Relaxed structures: P63/mmc Hf(0001) on R-3m YOF(0001)

4 cells of Hf(0001) on 3 of YOF(0001), with [2-1-10] along [10-10]; the film is strained by +3.0% and +3.0% in the plane and −1.1% along its normal. The learned potential PET-MAD placed the film on the substrate, for up to three pairs of terminations. DFT then relaxed up to 6 Å on each side of the interface, with the rest of the substrate held and the rest of the film rigid, and the same atoms of each slab alone.

The interface (F18Hf20O18Y18), relaxed in r2SCAN+rVV10:
74
Lattice="0 6.5576 0 -5.6791 -3.2788 0 0 0 43.2" pbc="T T F"
F -3.784 -2.182 6.732
F -5.676 1.097 6.732
F -1.891 1.097 6.732
Y -1.893 -1.093 7.794
Y -3.786 2.186 7.794
Y 0 2.185 7.794
O -3.784 0 8.365
O -5.678 3.279 8.365
O -1.892 3.279 8.365
O -1.893 -1.092 10.05
O -3.786 2.186 10.05
O 0.001 2.186 10.05
Y -3.787 0.001 10.613
Y -0.001 0.001 10.613
Y -1.894 3.279 10.613
F -3.786 -2.186 11.672
F -1.893 1.093 11.672
F 0 4.372 11.672
F -3.786 0 13.029
F 0 0 13.029
F -1.893 3.279 13.029
Y -3.786 -2.186 14.075
Y -1.893 1.093 14.075
Y 0 4.372 14.075
O -1.893 -1.093 14.63
O -3.786 2.186 14.63
O 0 2.186 14.63
O -3.786 -2.186 16.348
O -1.893 1.093 16.348
O 0 4.372 16.348
Y -1.893 -1.093 16.903
Y -3.786 2.186 16.903
Y 0 2.186 16.903
F -3.786 0 17.949
F 0 0 17.949
F -1.893 3.279 17.949
F -3.78 2.192 19.325
F -0.001 2.188 19.299
F -1.892 5.464 19.3
Y -1.917 3.272 20.347
Y -5.655 -3.26 20.353
Y -3.764 0.013 20.364
O -3.788 -2.131 20.919
O -1.853 1.071 20.914
O -0.019 4.36 20.891
O -1.976 3.242 22.593
O -5.589 3.254 22.646
O -3.764 0.095 22.68
Y -0.076 4.351 23.107
Y -3.774 -2.115 23.247
Y -1.816 1.07 23.223
F -0.053 2.268 24.143
F -1.811 5.392 24.227
F -5.031 1.032 25.358
Hf -0.252 2.35 26.425
Hf -3.098 0.956 26.654
Hf -3.133 4.078 26.702
Hf -0.242 5.852 26.654
Hf -1.161 4.106 28.938
Hf -4.067 -0.75 28.973
Hf -1.222 0.876 29.014
Hf -4.063 2.47 29.048
Hf -3.101 0.854 31.485
Hf -0.262 2.493 31.485
Hf -3.101 4.133 31.485
Hf -0.262 5.772 31.485
Hf -4.049 -0.791 34.028
Hf -1.21 0.849 34.028
Hf -4.049 2.488 34.028
Hf -1.21 4.128 34.028
Hf -3.105 0.843 36.404
Hf -0.265 2.483 36.404
Hf -3.105 4.122 36.404
Hf -0.265 5.762 36.404

The strained slab of P63/mmc Hf(0001) alone (Hf20), relaxed in r2SCAN+rVV10:
20
Lattice="0 6.5576 0 -5.6791 -3.2788 0 0 0 23.04" pbc="T T F"
Hf -3.035 0.968 6.681
Hf -0.196 2.608 6.681
Hf -3.034 4.248 6.681
Hf -0.195 5.887 6.681
Hf -3.985 -0.677 9.005
Hf -1.145 0.963 9.005
Hf -3.985 2.602 9.004
Hf -1.145 4.242 9.005
Hf -3.036 0.967 11.518
Hf -0.196 2.607 11.518
Hf -3.036 4.246 11.518
Hf -0.196 5.885 11.518
Hf -3.984 -0.677 14.061
Hf -1.144 0.962 14.061
Hf -3.984 2.602 14.061
Hf -1.144 4.241 14.061
Hf -3.039 0.957 16.438
Hf -0.2 2.596 16.438
Hf -3.039 4.236 16.438
Hf -0.2 5.875 16.438
